Relaxed structures from a DFT study of an adlayer of TiCp on Si-terminated C49-TiSi2(021) (axes a < c < b)

They can include metastable forms and reference structures, such as a clean host or a free molecule. Learned potentials proposed many of the starting structures, and made any amorphous part.

A slab (C45H45Si84Ti51), relaxed in rev-vdW-DF2 with the first 70 atoms held:
225
Lattice="14.5656 0 0 -6.4782 13.0456 0 0 0 27.5" pbc="T T F"
Si 7.088 1.365 6
Si 4.082 3.228 6
Si 1.076 5.092 6
Si -1.93 6.956 6
Si 9.629 8.819 6
Si 6.623 10.683 6
Si 3.616 12.547 6
Si 0.186 0.299 6.371
Si 11.745 2.163 6.371
Si 8.739 4.027 6.371
Si 5.732 5.89 6.371
Si 2.726 7.754 6.371
Si -0.28 9.618 6.371
Si -3.286 11.481 6.371
Ti 4.557 0.638 7.026
Ti 1.551 2.502 7.026
Ti -1.455 4.365 7.026
Ti 10.104 6.229 7.026
Ti 7.098 8.092 7.026
Ti 4.091 9.956 7.026
Ti 1.085 11.82 7.026
Ti 9.312 1.595 7.299
Ti 6.306 3.459 7.299
Ti 3.3 5.322 7.299
Ti 0.293 7.186 7.299
Ti -2.713 9.05 7.299
Ti 8.846 10.913 7.299
Ti 5.84 12.777 7.299
Si 2.124 0.07 7.954
Si -0.882 1.933 7.954
Si 10.677 3.797 7.954
Si 7.671 5.661 7.954
Si 4.665 7.524 7.954
Si 1.658 9.388 7.954
Si -1.348 11.252 7.954
Si 6.78 0.868 8.325
Si 3.774 2.732 8.325
Si 0.768 4.595 8.325
Si -2.238 6.459 8.325
Si 9.321 8.323 8.325
Si 6.315 10.186 8.325
Si 3.309 12.05 8.325
Si 10.971 0.914 9.162
Si 7.964 2.778 9.162
Si 4.958 4.641 9.162
Si 1.952 6.505 9.162
Si -1.054 8.369 9.162
Si -4.061 10.232 9.162
Si 7.499 12.096 9.162
Si 1.062 1.712 9.533
Si 12.621 3.576 9.533
Si 9.615 5.44 9.533
Si 6.608 7.303 9.533
Si 3.602 9.167 9.533
Si 0.596 11.031 9.533
Si -2.41 12.894 9.533
Ti 8.439 0.187 10.188
Ti 5.433 2.051 10.188
Ti 2.427 3.915 10.188
Ti -0.579 5.778 10.188
Ti -3.586 7.642 10.188
Ti 7.974 9.506 10.188
Ti 4.967 11.369 10.188
Ti 13.194 1.145 10.46
Ti 10.188 3.008 10.46
Ti 7.182 4.872 10.46
Ti 4.176 6.736 10.46
Ti 1.169 8.599 10.46
Ti -1.837 10.463 10.46
Ti -4.843 12.326 10.46
Si 3.011 1.468 11.101
Si -0.008 3.342 11.117
Si 11.563 5.205 11.112
Si 8.531 7.077 11.075
Si 5.534 8.937 11.13
Si 2.526 10.781 11.135
Si -0.46 12.657 11.122
Si 10.662 0.399 11.511
Si 7.63 2.255 11.506
Si 4.649 4.132 11.509
Si 1.622 5.983 11.522
Si -1.373 7.842 11.517
Si -4.384 9.726 11.517
Si 7.173 11.573 11.523
Si 0.27 0.426 12.33
Si 8.821 4.164 12.286
Si 11.824 2.296 12.38
Si 5.826 6.014 12.374
Si 2.747 7.85 12.409
Si -0.196 9.708 12.367
Si -3.224 11.61 12.388
Si 4.961 1.267 12.711
Si 1.976 3.131 12.708
Si 10.461 6.907 12.654
Si 7.517 8.726 12.699
Si -1.035 5 12.752
Si 4.44 10.616 12.804
Si 1.501 12.442 12.759
Ti 9.338 1.661 13.325
Ti 6.311 3.518 13.378
Ti 3.363 5.36 13.37
Ti 0.276 7.19 13.431
Ti -2.685 9.125 13.371
Ti 8.876 10.95 13.396
Ti 5.864 12.848 13.38
Ti 2.465 0.719 13.512
Ti -0.472 2.546 13.541
Ti 11.033 4.439 13.518
Ti 8.139 6.255 13.464
Ti 4.965 8.134 13.546
Ti -0.942 11.815 13.536
Ti 2.005 9.947 13.607
Si -2.292 6.688 14.142
Si 6.385 10.394 14.186
Si 7.018 1.056 14.26
Si 3.827 2.881 14.275
Si 1.031 4.679 14.267
Si 3.374 12.188 14.339
Si 9.571 8.41 14.401
Si 8.652 3.822 14.609
Si 0.102 0.174 14.681
Si 11.825 2.149 14.795
Si 5.886 5.949 14.782
Si 2.621 7.501 14.822
Si -0.392 9.495 14.751
Si -3.331 11.521 14.809
Ti 7.214 8.33 15.327
Ti 4.785 0.806 15.377
Ti -1.112 5.001 15.5
Ti 10.064 0.941 16.05
H 4.464 4.319 16.042
Ti -1.984 8.144 16.198
Ti 8.014 5.599 16.285
H 3.471 9.827 16.329
H 1.316 11.282 16.408
Ti 1.943 0.119 16.458
Ti 1.76 5.601 16.566
H 7.559 0.497 16.746
Ti 0.875 8.266 16.716
H 6.094 10.827 16.698
H -0.612 11.445 16.698
H 12.658 0.088 16.926
C 6.491 0.539 16.943
H 8.011 2.67 16.939
H 10.432 3.879 16.934
C 3.854 4.604 16.887
H 4.7 8.545 16.899
C 6.51 9.852 16.923
H -4.236 8.622 16.99
H -2.372 10.485 16.956
C -0.852 12.463 16.972
H 2.487 2.879 17.133
C 5.754 8.661 17.082
C 2.709 9.729 17.097
H 8.721 10.209 17.062
C 1.535 10.505 17.129
C 7.872 9.55 17.184
H 6.066 2.709 17.348
C -1.961 6.371 17.275
H 4.542 6.666 17.266
H -0.506 1.617 17.43
C 5.75 1.68 17.361
C 8.255 3.604 17.431
H -3.014 6.639 17.44
H 4.252 11.316 17.384
H 7.471 11.939 17.358
C 11.74 0.259 17.464
C 2.87 3.814 17.524
C 9.542 4.221 17.457
C -1.604 4.976 17.475
C 6.643 7.641 17.511
C -2.112 12.909 17.463
C -0.125 5.009 17.582
C 3.946 5.827 17.581
C 7.945 8.195 17.576
C 4.224 12.363 17.639
C 4.47 1.25 17.74
H -2.878 12.215 17.802
C 8.237 12.538 17.813
C 0.195 0.914 17.872
H 6.333 6.66 17.852
C -0.878 7.305 17.851
H 8.832 7.701 17.937
C -3.62 8.889 17.859
C -2.65 9.928 17.852
C 11.307 1.507 17.981
H 11.895 2.419 18.019
C 0.301 6.423 18.034
H 0.252 4.141 18.119
H 12.368 4.316 18.115
H 3.731 1.874 18.215
C 7.379 4.377 18.243
C 2.686 8.84 18.199
C 0.77 10.093 18.246
C 3.13 13.029 18.245
C 9.462 5.345 18.304
C 9.989 1.327 18.474
H 6.331 4.19 18.462
H 3.486 8.176 18.492
H -0.192 10.473 18.545
C -5.219 12.02 18.527
H 2.188 12.57 18.534
H 10.281 6.005 18.57
C 1.321 1.26 18.653
C 2.453 4.508 18.685
C 3.1 5.755 18.708
H -1.169 7.891 18.737
H -4.979 10.976 18.712
C 8.142 5.439 18.79
H 1.612 2.258 18.945
C 1.478 9.063 18.904
H 9.381 2.078 18.967
H 0.729 6.484 19.038
C 1.961 0.077 19.065
C -3.856 8.533 19.214
C -2.318 10.22 19.196
H 1.714 4.197 19.419
H 7.768 6.204 19.465
H 2.942 6.519 19.463
H 10.015 7.789 19.598
H -1.651 11.002 19.553
H 2.852 0.015 19.685
H 1.145 8.542 19.799
C -3.055 9.354 20.023
H -3.014 9.324 21.111

A slab (C45H45Si84Ti51, net moment 1 μB), relaxed in rev-vdW-DF2 with the first 70 atoms held:
225
Lattice="14.5656 0 0 -6.4782 13.0456 0 0 0 27.5" pbc="T T F"
Si 7.088 1.365 6
Si 4.082 3.228 6
Si 1.076 5.092 6
Si -1.93 6.956 6
Si 9.629 8.819 6
Si 6.623 10.683 6
Si 3.616 12.547 6
Si 0.186 0.299 6.371
Si 11.745 2.163 6.371
Si 8.739 4.027 6.371
Si 5.732 5.89 6.371
Si 2.726 7.754 6.371
Si -0.28 9.618 6.371
Si -3.286 11.481 6.371
Ti 4.557 0.638 7.026
Ti 1.551 2.502 7.026
Ti -1.455 4.365 7.026
Ti 10.104 6.229 7.026
Ti 7.098 8.092 7.026
Ti 4.091 9.956 7.026
Ti 1.085 11.82 7.026
Ti 9.312 1.595 7.299
Ti 6.306 3.459 7.299
Ti 3.3 5.322 7.299
Ti 0.293 7.186 7.299
Ti -2.713 9.05 7.299
Ti 8.846 10.913 7.299
Ti 5.84 12.777 7.299
Si 2.124 0.07 7.954
Si -0.882 1.933 7.954
Si 10.677 3.797 7.954
Si 7.671 5.661 7.954
Si 4.665 7.524 7.954
Si 1.658 9.388 7.954
Si -1.348 11.252 7.954
Si 6.78 0.868 8.325
Si 3.774 2.732 8.325
Si 0.768 4.595 8.325
Si -2.238 6.459 8.325
Si 9.321 8.323 8.325
Si 6.315 10.186 8.325
Si 3.309 12.05 8.325
Si 10.971 0.914 9.162
Si 7.964 2.778 9.162
Si 4.958 4.641 9.162
Si 1.952 6.505 9.162
Si -1.054 8.369 9.162
Si -4.061 10.232 9.162
Si 7.499 12.096 9.162
Si 1.062 1.712 9.533
Si 12.621 3.576 9.533
Si 9.615 5.44 9.533
Si 6.608 7.303 9.533
Si 3.602 9.167 9.533
Si 0.596 11.031 9.533
Si -2.41 12.894 9.533
Ti 8.439 0.187 10.188
Ti 5.433 2.051 10.188
Ti 2.427 3.915 10.188
Ti -0.579 5.778 10.188
Ti -3.586 7.642 10.188
Ti 7.974 9.506 10.188
Ti 4.967 11.369 10.188
Ti 13.194 1.145 10.46
Ti 10.188 3.008 10.46
Ti 7.182 4.872 10.46
Ti 4.176 6.736 10.46
Ti 1.169 8.599 10.46
Ti -1.837 10.463 10.46
Ti -4.843 12.326 10.46
Si 2.993 1.468 11.11
Si 0.011 3.35 11.113
Si 11.557 5.218 11.104
Si 8.543 7.074 11.096
Si 5.523 8.943 11.107
Si 2.526 10.776 11.134
Si -0.478 12.642 11.127
Si 10.638 0.417 11.51
Si 7.649 2.264 11.506
Si 4.655 4.115 11.538
Si 1.632 5.99 11.519
Si -1.369 7.849 11.525
Si -4.373 9.714 11.504
Si 7.153 11.578 11.503
Si 0.267 0.404 12.34
Si 11.827 2.293 12.348
Si 8.828 4.163 12.258
Si 5.813 6.014 12.379
Si 2.752 7.884 12.405
Si -3.199 11.609 12.357
Si -0.205 9.698 12.453
Si 4.955 1.259 12.737
Si -1.062 5.009 12.701
Si 10.499 6.877 12.743
Si 7.47 8.733 12.689
Si 1.513 12.446 12.704
Si 2.038 3.127 12.786
Si 4.443 10.636 12.799
Ti 8.843 10.938 13.306
Ti 5.845 12.871 13.348
Ti 9.341 1.688 13.39
Ti 6.382 3.482 13.437
Ti 3.372 5.388 13.36
Ti 0.304 7.188 13.413
Ti -2.676 9.079 13.378
Ti 2.497 0.675 13.548
Ti -0.448 2.515 13.51
Ti 11.018 4.421 13.474
Ti 8.097 6.232 13.496
Ti 4.975 8.175 13.524
Ti -0.966 11.822 13.615
Ti 2.017 10 13.661
Si 6.891 0.948 14.128
Si 0.96 4.769 14.143
Si 9.437 8.505 14.214
Si 6.384 10.427 14.208
Si -2.251 6.606 14.331
Si 3.33 12.241 14.291
Si 3.946 2.718 14.365
Si 8.725 3.96 14.619
Si 0.034 0.136 14.718
Si 11.775 2.202 14.733
Si -3.504 11.292 14.7
Si 5.751 6.053 14.813
Si 2.658 7.607 14.803
Si -0.374 9.391 14.909
Ti -1.179 4.547 15.382
Ti 7.194 8.371 15.365
H -1.734 12.144 15.999
Ti 1.267 12.337 16.037
Ti 7.838 2.141 16.084
H 2.727 4.157 16.121
H 10.191 7.469 16.145
H 4.907 11.074 16.111
Ti 10.244 0.795 16.303
Ti 5.647 4.04 16.286
Ti -4.537 12.938 16.28
H 1.065 2.655 16.39
H 5.679 1.55 16.503
Ti -1.401 7.454 16.521
C 8.931 3.917 16.623
H 9.556 4.827 16.571
H -3.083 9.809 16.62
C -0.889 12.36 16.656
C 0.327 3.337 16.803
H 1.343 5.346 16.776
Ti 1.348 8.705 16.764
C 6.09 0.624 16.94
C 3.457 4.149 16.919
C -3.664 7.67 16.941
C 4.694 11.821 16.868
C 0.472 4.736 16.971
H 7.098 10.902 16.963
H 6.615 12.928 17.018
H 10.719 2.717 17.132
H 3.882 6.302 17.149
H 13.168 1.99 17.158
C -0.975 2.986 17.217
H 7.198 5.105 17.25
C -3 8.899 17.211
H 4.931 9.294 17.167
C 7.101 9.839 17.154
H 3.769 1.985 17.264
C 9.622 2.772 17.343
C 5.967 8.998 17.282
C 8.262 9.043 17.315
H 9.279 9.409 17.286
C 7.648 4.09 17.408
H 2.623 11.253 17.4
C 5.597 12.785 17.373
C 4.004 2.999 17.538
C -0.762 5.27 17.454
C 4.088 5.289 17.468
C 6.436 7.689 17.52
C 7.851 7.702 17.538
C 3.442 11.99 17.519
C -1.659 4.147 17.63
H 5.82 6.813 17.628
H -0.525 10.403 17.649
C -0.29 11.459 17.577
H 8.5 6.849 17.713
C 7.021 0.521 18.01
H 11.905 4.176 18.042
C -3.345 6.766 17.968
H 10.836 5.757 18.059
H -0.791 6.184 18.065
H 4.023 7.873 18.247
C 3.023 0.14 18.417
C 0.735 0.266 18.391
C 11.415 0.451 18.407
C 1.918 1.035 18.428
H 2.023 6.067 18.429
C -2.253 8.73 18.408
H -3.377 10.957 18.407
H 8.507 11.11 18.404
C -5.377 11.946 18.36
C -3.963 11.865 18.371
C 0.607 12.203 18.383
H 4.075 0.399 18.482
H -0.271 0.662 18.454
H 7.505 1.347 18.53
H 1.959 2.117 18.495
C 4.934 3.421 18.509
C 4.979 4.837 18.476
C 2.99 8.078 18.48
C 3.62 13 18.514
C 1.939 7.136 18.569
C 9.191 2.98 18.745
C 8.056 3.73 18.785
C -2.478 7.415 18.874
C 2.488 9.339 18.873
H -1.672 9.486 18.925
H 11.835 1.266 18.994
C 0.783 7.82 19.011
H 3.09 10.23 19.006
H 5.531 2.772 19.143
H 5.62 5.459 19.098
H 9.345 0.327 19.198
C 1.12 9.179 19.198
H 1.249 11.809 19.164
H -0.14 7.366 19.335
H 9.67 2.531 19.617
H 0.454 9.936 19.597
H 7.498 3.97 19.691
H -2.071 6.974 19.782
